Relaxed point defects in Sn3GeO8 (Immm)

Each is one defect in a periodic cell, named by the atoms that it adds and removes. Nearby atoms may have rearranged, and its site needn't be the most stable one. Unless it was free, the lattice is the bulk crystal's, which may come from another functional.

Mo in place of one Sn atom (Ge8MoO64Sn23, charge +2), loosely relaxed in r2SCAN:
96
Lattice="6.2385 6.609 -6.627 6.2385 6.609 6.627 6.2385 -6.609 -6.627" pbc="T T T"
O 12.488 1.35 -9.972
O 9.349 -1.31 -9.927
Sn 10.915 -0.004 -9.943
O 9.367 1.304 -9.949
Ge 12.459 3.302 -9.933
O 11.02 3.302 -8.708
O 13.927 3.303 -8.738
O 7.908 0.023 -7.874
O 10.79 -0.024 -7.864
O 6.374 -4.566 -6.63
Mo 7.827 -3.308 -6.629
O 6.373 -2.049 -6.628
O 9.216 -2.016 -6.63
Sn 6.248 0.013 -6.631
Ge 9.348 0.102 -6.63
O 9.365 1.989 -6.63
O 12.489 1.999 -6.631
Sn 7.779 3.3 -6.63
Sn 10.942 3.302 -6.629
Sn 14.042 3.302 -6.63
O 9.365 4.613 -6.63
O 12.489 4.605 -6.63
O 15.6 4.646 -6.63
Ge 9.347 6.499 -6.63
Sn 6.249 6.588 -6.63
O 7.908 0.024 -5.387
O 10.791 -0.023 -5.396
O 7.909 6.581 -5.387
O 10.79 6.627 -5.397
O 14.148 6.608 -5.388
O 17.069 6.634 -5.391
O 7.702 -3.307 -4.669
O 4.808 -3.309 -4.59
O 7.691 3.301 -4.56
O 11.02 3.301 -4.552
O 4.793 3.301 -4.547
O 13.925 3.302 -4.522
O 6.25 -1.356 -3.346
O 3.128 -1.31 -3.323
O 9.35 -1.31 -3.334
Sn 4.676 -0.002 -3.316
Sn 7.804 0.009 -3.308
Sn 10.915 -0.004 -3.318
O 3.111 1.305 -3.299
O 6.232 1.343 -3.297
O 9.367 1.304 -3.31
O 12.488 1.35 -3.287
Sn 3.132 3.302 -3.328
Ge 6.245 3.302 -3.314
Sn 9.352 3.302 -3.312
Ge 12.459 3.302 -3.325
O 6.232 5.26 -3.299
O 9.367 5.299 -3.311
O 12.488 5.254 -3.287
Sn 7.804 6.594 -3.308
Sn 10.915 6.607 -3.318
Sn 14.042 6.618 -3.325
O 9.35 7.914 -3.334
O 12.471 7.952 -3.337
Sn 9.372 9.911 -3.304
O 7.689 3.302 -2.067
O 11.034 9.911 -2.086
O 13.931 9.911 -2.073
O 4.753 3.302 -2.039
O 11.047 3.302 -2.042
O 13.939 3.302 -1.965
O 1.67 -0.031 -1.247
O 4.551 0.018 -1.237
O 7.909 -0.001 -1.245
O 10.829 0.023 -1.243
O 7.909 6.604 -1.245
O 10.829 6.579 -1.243
Sn 6.24 -0.002 -0.003
Ge 9.362 0.004 -0.003
O 2.977 2.013 -0.005
O 6.239 1.995 -0.004
O 9.373 1.96 -0.004
Sn 4.71 3.304 -0.003
Sn 7.803 3.302 -0.004
Sn 10.922 3.302 -0.003
O 6.24 4.609 -0.003
O 9.373 4.643 -0.003
Sn 6.241 6.606 -0.003
Ge 9.361 6.6 -0.003
O 9.36 8.567 -0.003
O 12.467 8.612 -0.003
Sn 10.917 9.91 -0.003
O 12.468 11.208 -0.003
O 7.91 6.605 1.239
O 10.83 6.579 1.236
O 4.753 3.302 2.033
O 7.69 3.302 2.06
Ge 6.247 3.302 3.307
Sn 9.353 3.302 3.307
O 6.233 5.26 3.291
Sn 7.803 6.594 3.302

Mo in place of one Sn atom (Ge8MoO64Sn23, charge +2), loosely relaxed in HSE06:
96
Lattice="6.2385 6.609 -6.627 6.2385 6.609 6.627 6.2385 -6.609 -6.627" pbc="T T T"
O 12.487 1.345 -9.97
O 9.351 -1.31 -9.928
Sn 10.913 -0.003 -9.944
O 9.366 1.303 -9.949
Ge 12.459 3.302 -9.936
O 11.019 3.301 -8.71
O 13.927 3.302 -8.745
O 7.909 0.025 -7.871
O 10.791 -0.02 -7.861
O 6.385 -4.56 -6.629
Mo 7.832 -3.308 -6.629
O 6.385 -2.054 -6.629
O 9.201 -2.033 -6.632
Sn 6.249 0.015 -6.63
Ge 9.348 0.116 -6.63
O 9.364 1.998 -6.63
O 12.489 2 -6.63
Sn 7.775 3.301 -6.63
Sn 10.945 3.301 -6.629
Sn 14.04 3.302 -6.63
O 9.364 4.604 -6.63
O 12.489 4.604 -6.63
O 15.598 4.639 -6.63
Ge 9.348 6.485 -6.63
Sn 6.249 6.588 -6.63
O 7.909 0.025 -5.389
O 10.791 -0.02 -5.399
O 7.909 6.578 -5.39
O 10.79 6.624 -5.399
O 14.146 6.608 -5.39
O 17.071 6.632 -5.392
O 7.705 -3.307 -4.683
O 4.807 -3.308 -4.589
O 7.694 3.301 -4.558
O 4.791 3.301 -4.543
O 11.02 3.301 -4.549
O 13.928 3.302 -4.516
O 3.127 -1.309 -3.322
O 6.248 -1.35 -3.343
O 9.351 -1.31 -3.333
Sn 4.674 -0.003 -3.317
Sn 7.805 0.007 -3.308
Sn 10.914 -0.003 -3.317
O 3.112 1.304 -3.3
O 6.232 1.336 -3.297
O 9.366 1.303 -3.311
O 12.488 1.344 -3.29
Sn 3.131 3.302 -3.325
Ge 6.246 3.302 -3.314
Sn 9.353 3.302 -3.31
Ge 12.46 3.302 -3.322
O 6.232 5.267 -3.298
O 9.366 5.301 -3.311
O 12.487 5.259 -3.29
Sn 7.805 6.596 -3.308
Sn 10.913 6.606 -3.317
Sn 14.043 6.616 -3.325
O 9.351 7.913 -3.334
O 12.471 7.945 -3.337
Sn 9.369 9.911 -3.307
O 7.691 3.302 -2.068
O 11.03 9.91 -2.091
O 13.932 9.91 -2.075
O 4.75 3.302 -2.037
O 11.046 3.301 -2.043
O 13.943 3.301 -1.951
O 1.671 -0.032 -1.244
O 4.552 0.015 -1.234
O 7.907 -0.001 -1.243
O 10.832 0.022 -1.241
O 7.908 6.605 -1.243
O 10.832 6.581 -1.241
Sn 6.241 -0.001 -0.003
Ge 9.362 0.004 -0.003
O 2.962 2.029 -0.004
O 6.236 1.997 -0.003
O 9.375 1.968 -0.003
Sn 4.709 3.303 -0.003
Sn 7.801 3.302 -0.003
Sn 10.928 3.302 -0.003
O 6.237 4.608 -0.003
O 9.375 4.635 -0.003
Sn 6.241 6.605 -0.003
Ge 9.362 6.6 -0.003
O 9.359 8.574 -0.003
O 12.467 8.614 -0.003
Sn 10.918 9.911 -0.004
O 12.468 11.207 -0.003
O 7.908 6.605 1.237
O 10.832 6.581 1.235
O 4.749 3.302 2.031
O 7.691 3.302 2.062
Ge 6.246 3.302 3.307
Sn 9.352 3.302 3.304
O 6.233 5.267 3.291
Sn 7.805 6.596 3.301

Mo in place of one Sn atom (Ge8MoO64Sn23, charge +1, atomic moments summing to 1 μB), loosely relaxed in HSE06:
96
Lattice="6.2385 6.609 -6.627 6.2385 6.609 6.627 6.2385 -6.609 -6.627" pbc="T T T"
O 12.485 1.347 -9.969
O 9.353 -1.311 -9.928
Sn 10.916 -0.003 -9.944
O 9.364 1.299 -9.945
O 11.022 3.302 -8.704
O 13.931 3.303 -8.744
O 7.906 0.001 -7.872
O 10.807 -0.015 -7.87
O 6.31 -4.57 -6.63
Mo 7.81 -3.308 -6.63
O 6.311 -2.046 -6.629
O 9.291 -2.014 -6.631
Sn 6.245 -0.002 -6.63
Ge 9.354 0.027 -6.63
O 9.362 1.968 -6.63
O 12.484 2.002 -6.631
Sn 7.792 3.301 -6.63
Sn 10.925 3.302 -6.63
Sn 14.036 3.302 -6.63
O 9.361 4.636 -6.63
O 12.484 4.601 -6.63
O 15.595 4.636 -6.63
Ge 9.354 6.577 -6.631
O 7.906 0.002 -5.388
O 10.807 -0.014 -5.39
O 7.906 6.602 -5.389
O 10.807 6.619 -5.39
O 14.144 6.604 -5.387
O 17.059 6.62 -5.389
O 7.697 -3.307 -4.686
O 4.792 -3.308 -4.569
O 4.787 3.301 -4.554
O 7.694 3.302 -4.559
O 11.023 3.301 -4.555
O 13.932 3.301 -4.517
Ge 6.224 -3.307 -3.316
O 6.247 -1.352 -3.342
O 3.125 -1.305 -3.318
O 9.353 -1.311 -3.334
Sn 4.678 -0.002 -3.317
Sn 7.803 0.003 -3.315
Sn 10.916 -0.003 -3.316
O 3.115 1.305 -3.3
O 6.238 1.333 -3.312
O 9.363 1.299 -3.315
O 12.485 1.346 -3.291
Sn 3.132 3.301 -3.313
Ge 6.243 3.302 -3.316
Sn 9.354 3.302 -3.316
Ge 12.464 3.302 -3.316
O 6.237 5.271 -3.312
O 9.363 5.305 -3.316
O 12.486 5.257 -3.291
Sn 7.802 6.601 -3.315
Sn 10.916 6.606 -3.316
Sn 14.042 6.611 -3.319
O 9.353 7.914 -3.334
O 12.476 7.942 -3.321
O 4.779 3.302 -2.065
O 7.694 3.302 -2.073
O 11.031 3.302 -2.064
O 11.025 9.911 -2.079
O 13.932 9.911 -2.074
O 13.937 3.302 -1.949
O 1.667 -0.009 -1.245
O 4.569 0.009 -1.243
O 7.906 -0.006 -1.247
O 10.821 0.01 -1.244
O 7.906 6.608 -1.246
O 10.821 6.592 -1.244
Sn 0.006 -0.003 -0.003
Sn 6.24 0 -0.004
Ge 9.36 0.001 -0.003
O 3.052 2.008 -0.004
O 6.238 1.998 -0.004
O 9.363 1.965 -0.003
Sn 4.692 3.302 -0.003
Sn 7.793 3.302 -0.003
Sn 10.921 3.302 -0.003
O 6.238 4.605 -0.003
O 9.363 4.638 -0.002
Sn 6.24 6.603 -0.003
Ge 9.36 6.602 -0.003
O 9.356 8.576 -0.003
O 12.477 8.608 -0.003
Sn 10.925 9.91 -0.003
O 12.477 11.213 -0.003
O 7.906 6.609 1.24
O 10.821 6.593 1.238
O 4.778 3.301 2.059
O 7.694 3.302 2.067
Sn 3.131 3.301 3.306
Ge 6.243 3.302 3.309
Sn 9.354 3.302 3.309
O 6.237 5.271 3.306
Sn 7.803 6.601 3.309

Mo in place of one Sn atom (Ge8MoO64Sn23), loosely relaxed in HSE06:
96
Lattice="6.2385 6.609 -6.627 6.2385 6.609 6.627 6.2385 -6.609 -6.627" pbc="T T T"
O 12.485 1.343 -9.965
O 9.355 -1.311 -9.928
Sn 10.915 -0.003 -9.945
O 9.362 1.299 -9.944
Sn 9.356 3.302 -9.939
O 11.025 3.301 -8.698
O 13.933 3.302 -8.74
O 7.907 0.002 -7.874
O 10.822 0.001 -7.876
Sn 6.245 -6.597 -6.631
O 6.25 -4.591 -6.63
Mo 7.793 -3.307 -6.627
O 6.25 -2.024 -6.63
O 9.35 -1.984 -6.631
Sn 6.246 -0.018 -6.63
Ge 9.359 -0.022 -6.63
O 6.24 1.993 -6.63
O 9.361 1.959 -6.629
O 12.487 2.003 -6.63
Sn 7.795 3.302 -6.63
Sn 10.92 3.302 -6.629
Sn 14.036 3.302 -6.63
O 9.361 4.645 -6.63
O 12.486 4.6 -6.631
O 15.593 4.635 -6.63
O 7.907 0.001 -5.386
O 10.821 0 -5.384
O 7.906 6.602 -5.386
O 10.821 6.603 -5.384
O 14.144 6.601 -5.384
O 17.049 6.606 -5.386
O 7.691 -3.307 -4.661
O 4.783 -3.308 -4.554
O 4.782 3.301 -4.559
O 7.693 3.302 -4.561
O 11.026 3.302 -4.561
O 13.933 3.302 -4.522
Ge 6.227 -3.308 -3.324
O 3.123 -1.305 -3.317
O 6.246 -1.349 -3.337
O 9.355 -1.311 -3.333
Sn 4.677 -0.004 -3.318
Sn 7.804 0 -3.321
Sn 10.915 -0.003 -3.316
O 3.116 1.305 -3.301
O 6.239 1.331 -3.319
O 9.362 1.299 -3.317
O 12.485 1.342 -3.296
Sn 3.127 3.302 -3.298
Ge 6.24 3.302 -3.32
Sn 9.357 3.302 -3.322
Ge 12.468 3.301 -3.307
O 6.239 5.272 -3.318
O 9.362 5.304 -3.316
O 12.485 5.261 -3.295
Sn 7.805 6.602 -3.321
Sn 10.916 6.606 -3.316
Sn 14.043 6.609 -3.312
O 9.355 7.914 -3.333
O 12.478 7.94 -3.314
Ge 12.479 9.911 -3.313
O 4.793 3.301 -2.078
O 7.695 3.302 -2.078
O 11.021 3.301 -2.079
O 11.02 9.91 -2.074
O 13.931 9.911 -2.072
O 13.93 3.301 -1.974
O 1.668 -0.007 -1.247
O 4.583 -0.006 -1.25
O 7.906 -0.008 -1.25
O 10.81 -0.003 -1.247
O 7.906 6.612 -1.25
O 10.81 6.607 -1.246
Ge 3.121 0.018 -0.003
Sn 6.242 -0.002 -0.003
Ge 9.359 0.001 -0.003
O 3.11 1.979 -0.004
O 6.243 1.997 -0.003
O 9.354 1.964 -0.003
Sn 4.682 3.301 -0.004
Sn 7.79 3.302 -0.003
Sn 10.926 3.302 -0.003
O 6.243 4.607 -0.004
O 9.354 4.639 -0.003
Sn 6.242 6.605 -0.003
Ge 9.358 6.602 -0.003
O 9.354 8.577 -0.003
Sn 10.928 9.911 -0.003
O 12.479 11.22 -0.003
O 7.905 6.611 1.243
O 10.81 6.607 1.24
O 4.793 3.301 2.071
O 7.694 3.302 2.071
Sn 3.128 3.302 3.293
O 6.239 5.272 3.313
Sn 7.804 6.602 3.315

Cl in place of one O atom (ClGe8O63Sn24, charge +1), loosely relaxed in r2SCAN:
96
Lattice="6.2385 6.609 -6.627 6.2385 6.609 6.627 6.2385 -6.609 -6.627" pbc="T T T"
Cl 12.478 1.385 -10.169
O 9.396 1.265 -9.961
Sn 10.797 -0.246 -9.933
Sn 9.369 3.291 -9.95
O 11.047 3.388 -8.713
O 13.908 3.388 -8.713
O 7.904 0.026 -7.881
O 10.812 -0.037 -7.897
O 9.354 -1.957 -6.657
O 12.477 1.986 -6.704
Sn 7.786 -3.289 -6.634
Ge 9.354 -0.002 -6.633
O 6.239 2.012 -6.607
O 9.376 1.956 -6.649
Sn 7.807 3.304 -6.638
Sn 10.932 3.303 -6.635
Sn 14.023 3.303 -6.634
O 9.376 4.641 -6.649
O 12.477 4.616 -6.643
O 15.58 4.641 -6.649
Sn 6.239 6.598 -6.621
Ge 9.361 6.6 -6.632
Ge 15.594 6.601 -6.631
O 6.239 -4.613 -6.541
O 7.905 0.01 -5.384
O 10.812 -0.011 -5.398
O 7.927 6.512 -5.373
O 17.029 6.512 -5.373
O 10.818 6.61 -5.389
O 14.137 6.61 -5.389
O 4.799 -3.129 -4.558
O 7.679 -3.128 -4.558
O 4.758 3.326 -4.56
O 7.72 3.326 -4.559
O 11.049 3.271 -4.573
O 13.906 3.272 -4.573
Ge 6.239 -2.938 -3.299
O 3.126 -1.3 -3.299
O 9.353 -1.299 -3.298
O 6.239 -1.158 -3.265
Sn 10.929 -0.04 -3.316
Sn 4.637 0.073 -3.321
Sn 7.84 0.073 -3.321
O 9.407 1.29 -3.335
O 12.478 1.301 -3.333
O 6.239 1.384 -3.333
Ge 6.239 3.267 -3.321
Sn 9.399 3.252 -3.322
Ge 12.477 3.29 -3.318
O 6.239 5.199 -3.299
O 9.505 5.226 -3.3
O 15.45 5.227 -3.3
O 12.477 5.276 -3.312
Sn 7.92 6.363 -3.307
Sn 10.945 6.649 -3.323
Sn 14.009 6.649 -3.324
O 9.32 7.875 -3.334
O 12.477 7.983 -3.327
Sn 9.346 9.901 -3.322
O 4.757 3.305 -2.082
O 7.721 3.305 -2.082
O 11.047 3.251 -2.069
O 13.908 3.251 -2.069
O 11.013 9.892 -2.08
O 13.942 9.893 -2.08
O 4.564 0.038 -1.254
O 7.913 0.039 -1.254
O 7.904 6.571 -1.27
O 10.812 6.636 -1.253
O 1.66 0.01 -1.239
O 10.818 0.012 -1.239
Sn 6.239 0.007 -0.013
O 3.095 1.962 0.038
O 6.239 2.006 -0.018
O 9.383 1.962 0.039
Sn 4.672 3.297 -0.005
Sn 7.806 3.297 -0.005
Sn 10.929 3.32 -0.007
O 6.239 4.595 -0.014
O 12.477 4.626 -0.047
O 9.363 4.653 -0.03
Sn 6.239 6.595 -0.004
Ge 9.362 6.607 -0.006
Sn 12.477 6.623 -0.009
O 9.34 8.565 -0.022
Sn 10.909 9.913 -0.012
O 12.477 11.206 -0.024
O 7.904 6.597 1.229
O 10.812 6.62 1.243
O 4.775 3.297 2.064
O 7.702 3.298 2.064
Ge 6.239 3.307 3.307
O 6.239 5.23 3.311
Sn 7.788 6.569 3.311
O 9.309 7.9 3.293
Sn 9.318 9.862 3.305

Cl in place of one O atom (ClGe8O63Sn24, charge +1), loosely relaxed in HSE06:
96
Lattice="6.2385 6.609 -6.627 6.2385 6.609 6.627 6.2385 -6.609 -6.627" pbc="T T T"
Cl 12.478 1.39 -10.153
O 9.394 1.263 -9.959
Sn 9.369 3.292 -9.95
Sn 10.791 -0.251 -9.935
O 11.044 3.392 -8.716
O 13.91 3.392 -8.716
O 7.902 0.024 -7.878
O 10.813 -0.04 -7.898
O 9.354 -1.963 -6.655
O 12.477 1.989 -6.702
Sn 7.787 -3.291 -6.634
Ge 9.355 -0.003 -6.634
O 6.239 2.011 -6.609
O 9.374 1.962 -6.65
Sn 7.802 3.304 -6.638
Sn 10.931 3.305 -6.635
Sn 14.024 3.305 -6.634
O 9.372 4.636 -6.646
O 12.477 4.614 -6.641
O 15.583 4.636 -6.646
Sn 6.239 6.597 -6.624
Ge 9.36 6.601 -6.632
Ge 15.595 6.601 -6.632
O 6.239 -4.612 -6.545
O 7.903 0.011 -5.385
O 10.815 -0.011 -5.401
O 7.923 6.517 -5.374
O 17.032 6.517 -5.374
O 10.819 6.612 -5.391
O 14.136 6.611 -5.391
O 4.798 -3.139 -4.555
O 7.679 -3.138 -4.555
O 4.757 3.322 -4.558
O 7.721 3.322 -4.558
O 11.046 3.273 -4.571
O 13.909 3.273 -4.571
Ge 6.239 -2.93 -3.301
O 3.122 -1.297 -3.302
O 9.356 -1.297 -3.301
O 6.239 -1.15 -3.273
Sn 10.929 -0.038 -3.317
Sn 4.631 0.074 -3.32
Sn 7.846 0.074 -3.32
O 9.408 1.291 -3.334
O 12.478 1.297 -3.331
O 6.239 1.376 -3.332
Ge 6.239 3.265 -3.321
Sn 9.397 3.252 -3.322
Ge 12.477 3.291 -3.319
O 6.239 5.204 -3.303
O 9.503 5.227 -3.302
O 15.452 5.228 -3.303
O 12.477 5.283 -3.313
Sn 7.926 6.357 -3.308
Sn 10.945 6.649 -3.322
Sn 14.009 6.649 -3.323
O 9.322 7.872 -3.332
O 12.477 7.978 -3.327
Sn 9.347 9.901 -3.323
O 4.756 3.302 -2.084
O 7.722 3.303 -2.084
O 11.045 3.254 -2.071
O 13.91 3.254 -2.071
O 11.01 9.894 -2.082
O 13.944 9.894 -2.082
O 4.567 0.037 -1.252
O 7.91 0.036 -1.252
O 7.904 6.568 -1.271
O 10.815 6.633 -1.25
O 1.658 0.009 -1.237
O 10.82 0.009 -1.237
Sn 6.239 0.007 -0.011
O 3.097 1.968 0.035
O 6.239 2.007 -0.016
O 9.38 1.968 0.035
Sn 4.675 3.298 -0.004
Sn 7.802 3.299 -0.004
Sn 10.929 3.318 -0.007
O 6.239 4.595 -0.015
O 9.363 4.646 -0.027
O 12.477 4.621 -0.042
Sn 6.239 6.595 -0.006
Ge 9.361 6.606 -0.006
Sn 12.478 6.622 -0.009
O 9.342 8.571 -0.022
Sn 10.914 9.912 -0.011
O 12.477 11.205 -0.021
O 7.901 6.597 1.226
O 10.813 6.62 1.242
O 4.773 3.299 2.066
O 7.705 3.299 2.066
Ge 6.239 3.308 3.307
O 6.239 5.236 3.311
Sn 7.787 6.57 3.31
O 9.308 7.9 3.293
Sn 9.319 9.861 3.305

Cl in place of one O atom (ClGe8O63Sn24, atomic moments summing to 0.9 μB), loosely relaxed in HSE06:
96
Lattice="6.2385 6.609 -6.627 6.2385 6.609 6.627 6.2385 -6.609 -6.627" pbc="T T T"
Cl 12.471 1.398 -10.103
O 9.389 1.261 -9.958
Sn 10.78 -0.264 -9.941
O 11.036 3.399 -8.715
O 13.91 3.399 -8.715
O 7.894 0.019 -7.883
O 10.807 -0.05 -7.905
O 9.35 -1.963 -6.653
O 9.371 1.954 -6.655
O 12.473 1.986 -6.707
Sn 7.785 -3.297 -6.636
Ge 9.351 -0.007 -6.637
O 6.235 2.005 -6.613
Sn 7.799 3.299 -6.639
Sn 10.924 3.304 -6.637
Sn 14.023 3.303 -6.637
O 9.365 4.639 -6.644
O 12.474 4.612 -6.638
O 15.581 4.639 -6.644
Ge 9.356 6.598 -6.634
Ge 15.59 6.598 -6.634
O 6.234 -4.618 -6.549
O 7.899 0.01 -5.385
O 10.814 -0.013 -5.401
O 7.915 6.522 -5.372
O 17.031 6.52 -5.372
O 10.816 6.61 -5.39
O 14.13 6.61 -5.389
O 4.789 -3.153 -4.561
O 7.679 -3.153 -4.561
O 4.75 3.314 -4.563
O 7.719 3.312 -4.563
O 11.04 3.267 -4.576
O 13.906 3.266 -4.576
Ge 6.235 -2.929 -3.309
O 3.116 -1.302 -3.307
O 9.353 -1.301 -3.308
O 6.235 -1.157 -3.29
Sn 10.927 -0.041 -3.32
Sn 4.626 0.069 -3.322
Sn 7.843 0.07 -3.322
O 9.404 1.288 -3.333
O 12.473 1.3 -3.332
O 6.234 1.376 -3.332
Sn 9.393 3.247 -3.323
Ge 6.234 3.26 -3.323
Ge 12.473 3.286 -3.322
O 6.236 5.195 -3.309
O 9.504 5.218 -3.307
O 15.442 5.218 -3.308
O 12.474 5.272 -3.316
Sn 7.928 6.347 -3.314
Sn 10.943 6.642 -3.324
Sn 14.004 6.644 -3.324
O 9.321 7.871 -3.331
O 12.473 7.978 -3.329
Sn 9.347 9.899 -3.325
Sn 15.6 9.897 -3.325
O 4.751 3.297 -2.082
O 7.718 3.296 -2.083
O 11.04 3.252 -2.07
O 13.906 3.251 -2.07
O 11.007 9.892 -2.08
O 13.94 9.891 -2.08
O 4.566 0.028 -1.258
O 7.903 0.029 -1.258
O 7.9 6.56 -1.277
O 10.814 6.628 -1.255
O 1.652 0.003 -1.243
O 10.816 0.002 -1.243
Sn 6.234 0.004 -0.011
O 3.095 1.957 0.028
O 6.235 2.002 -0.017
O 9.374 1.958 0.029
Sn 4.67 3.296 -0.007
Sn 7.799 3.295 -0.008
Sn 10.922 3.313 -0.01
O 6.234 4.593 -0.017
O 9.358 4.646 -0.027
O 12.473 4.617 -0.037
Sn 6.234 6.591 -0.009
Ge 9.357 6.602 -0.009
Sn 12.473 6.617 -0.01
O 9.338 8.563 -0.026
Sn 10.909 9.908 -0.012
O 12.473 11.203 -0.02
Sn 12.473 13.201 -0.002
O 7.894 6.595 1.226
O 10.809 6.617 1.242
O 4.769 3.296 2.06
O 7.7 3.295 2.06
Ge 6.235 3.304 3.305
O 6.235 5.228 3.309
Sn 7.78 6.568 3.307
O 9.304 7.897 3.293
Sn 9.315 9.856 3.304

S in place of one Sn atom (Ge8O64SSn23, charge +2), loosely relaxed in r2SCAN:
96
Lattice="6.2385 6.609 -6.627 6.2385 6.609 6.627 6.2385 -6.609 -6.627" pbc="T T T"
O 12.488 1.354 -9.977
Sn 10.916 -0.004 -9.947
O 9.369 1.305 -9.944
O 13.923 3.302 -8.813
O 11.014 3.302 -8.707
O 10.768 -0.054 -7.858
O 7.916 0.041 -7.879
O 6.541 -4.461 -6.63
S 7.821 -3.306 -6.628
O 6.538 -2.154 -6.629
O 9.056 -2.153 -6.633
Sn 6.28 -0.027 -6.631
Ge 9.331 0.133 -6.63
O 9.365 2.004 -6.63
O 12.502 1.993 -6.631
Sn 7.76 3.303 -6.63
Sn 10.952 3.302 -6.628
Sn 14.055 3.302 -6.629
O 9.366 4.603 -6.63
O 12.502 4.611 -6.63
O 15.599 4.657 -6.631
Ge 9.331 6.475 -6.63
O 10.768 -0.054 -5.403
O 7.917 0.041 -5.382
O 7.916 6.563 -5.381
O 14.15 6.629 -5.392
O 10.768 6.658 -5.402
O 17.093 6.683 -5.398
O 7.764 -3.309 -4.855
O 4.802 -3.308 -4.59
O 7.682 3.302 -4.562
O 11.015 3.302 -4.55
O 4.774 3.3 -4.538
O 13.924 3.301 -4.449
O 6.25 -1.359 -3.351
Ge 6.195 -3.307 -3.325
O 3.131 -1.311 -3.317
O 9.353 -1.307 -3.306
Sn 4.677 -0.002 -3.321
Sn 7.808 0.006 -3.303
Sn 10.915 -0.004 -3.313
O 6.234 1.336 -3.298
O 9.369 1.306 -3.316
O 12.489 1.352 -3.282
Ge 6.233 3.301 -3.317
Sn 9.341 3.301 -3.309
Ge 12.438 3.301 -3.303
O 12.488 5.249 -3.282
O 6.232 5.266 -3.298
O 9.37 5.298 -3.316
O 15.591 5.303 -3.328
Sn 7.804 6.597 -3.303
Sn 10.917 6.608 -3.313
Sn 14.043 6.615 -3.33
O 9.352 7.909 -3.305
O 12.472 7.946 -3.336
Sn 3.124 3.301 -3.244
O 7.683 3.302 -2.068
O 11.014 9.91 -2.096
O 13.921 9.912 -2.071
O 4.769 3.301 -2.036
O 11.042 3.302 -2.041
O 13.997 3.301 -1.783
O 1.676 -0.047 -1.252
O 4.529 0.049 -1.231
O 7.91 0.02 -1.242
O 10.856 0.074 -1.235
O 10.856 6.531 -1.235
O 7.911 6.582 -1.241
Sn 0.04 0.021 -0.002
Sn 6.234 0.018 -0.003
Ge 9.371 0.036 -0.004
O 6.196 2.009 -0.003
O 9.393 1.981 -0.003
O 2.815 2.145 -0.006
Sn 4.618 3.302 -0.003
Sn 7.782 3.301 -0.004
Sn 10.993 3.303 -0.002
O 6.197 4.594 -0.003
O 9.392 4.623 -0.004
Sn 6.235 6.586 -0.004
Ge 9.372 6.567 -0.003
O 9.361 8.555 -0.004
O 12.461 8.593 -0.003
Sn 10.918 9.911 -0.004
O 12.46 11.229 -0.003
O 10.856 6.531 1.229
O 7.911 6.582 1.235
O 4.769 3.3 2.029
O 7.682 3.302 2.061
Sn 3.125 3.301 3.238
Ge 6.233 3.302 3.311
Sn 9.34 3.301 3.303
O 6.232 5.266 3.291
Sn 7.805 6.596 3.297
O 9.352 7.909 3.299

S in place of one Sn atom (Ge8O64SSn23), loosely relaxed in r2SCAN:
96
Lattice="6.2385 6.609 -6.627 6.2385 6.609 6.627 6.2385 -6.609 -6.627" pbc="T T T"
O 12.479 1.363 -9.972
Sn 9.303 -3.313 -9.882
Sn 10.91 0 -9.936
Ge 12.393 3.296 -9.896
O 13.935 3.299 -8.8
O 10.981 3.297 -8.686
O 7.904 -0.01 -7.866
O 10.839 0.04 -7.886
O 12.498 2.002 -6.684
Sn 14.055 3.299 -6.656
O 12.496 4.593 -6.681
O 15.621 4.653 -6.672
Sn 6.284 0.002 -6.622
Ge 9.394 -0.042 -6.615
O 6.247 1.996 -6.619
O 9.364 1.951 -6.62
Sn 7.808 3.297 -6.61
Sn 10.93 3.294 -6.599
O 6.246 4.598 -6.616
O 9.366 4.641 -6.619
Sn 6.283 6.594 -6.622
Sn 12.484 6.605 -6.625
O 6.349 -4.471 -6.501
O 6.349 -2.151 -6.499
O 9.41 -1.869 -6.543
S 7.504 -3.313 -6.338
O 7.899 0.017 -5.365
O 10.852 0.077 -5.366
O 10.852 6.519 -5.365
O 7.899 6.578 -5.365
O 14.158 6.597 -5.389
O 17.087 6.661 -5.396
O 7.619 -3.313 -4.724
O 4.75 -3.313 -4.565
O 13.949 3.296 -4.617
O 4.758 3.296 -4.543
O 7.684 3.295 -4.541
O 11.03 3.295 -4.53
O 6.24 -1.379 -3.346
O 9.356 -1.315 -3.323
Sn 4.672 -0.016 -3.308
Sn 7.8 0.001 -3.309
Sn 10.924 -0.003 -3.322
O 6.23 1.326 -3.31
O 9.361 1.296 -3.29
O 12.476 1.33 -3.323
Ge 6.21 3.297 -3.308
Sn 9.35 3.296 -3.296
Ge 12.509 3.297 -3.322
O 6.23 5.267 -3.312
O 9.361 5.298 -3.293
O 12.475 5.264 -3.325
O 15.604 5.306 -3.339
Sn 7.8 6.592 -3.308
Sn 10.924 6.597 -3.322
Sn 14.039 6.588 -3.31
O 9.355 7.909 -3.321
O 12.481 7.947 -3.3
O 15.586 7.908 -3.322
Ge 12.474 9.906 -3.303
Sn 15.553 9.906 -3.306
O 4.764 3.297 -2.071
O 7.673 3.299 -2.065
O 13.866 3.299 -2.111
O 11.029 9.908 -2.051
O 13.919 9.908 -2.055
O 11.024 3.299 -2.033
O 4.601 -0.057 -1.258
O 1.664 -0.007 -1.239
O 7.916 -0.009 -1.249
O 10.858 0.069 -1.233
O 10.858 6.526 -1.233
O 7.917 6.601 -1.249
Ge 3.155 0.025 0.012
Ge 9.368 0 -0.002
O 6.192 1.996 0.001
O 9.322 1.955 0.003
Sn 4.569 3.297 -0.005
Sn 7.725 3.299 0.001
Sn 10.838 3.3 -0.004
O 6.191 4.6 0.004
O 9.322 4.644 0.005
Sn 6.246 6.6 0.001
Ge 9.369 6.598 -0.001
O 9.381 8.552 -0.046
Sn 10.937 9.906 0.027
O 3.17 1.854 0.083
O 10.849 6.547 1.231
O 7.919 6.608 1.238
O 4.795 3.296 2.081
O 7.674 3.296 2.07
Sn 3.168 3.297 3.299
O 6.241 5.255 3.325
O 9.348 5.294 3.302
Sn 7.801 6.614 3.317
O 9.366 7.895 3.291
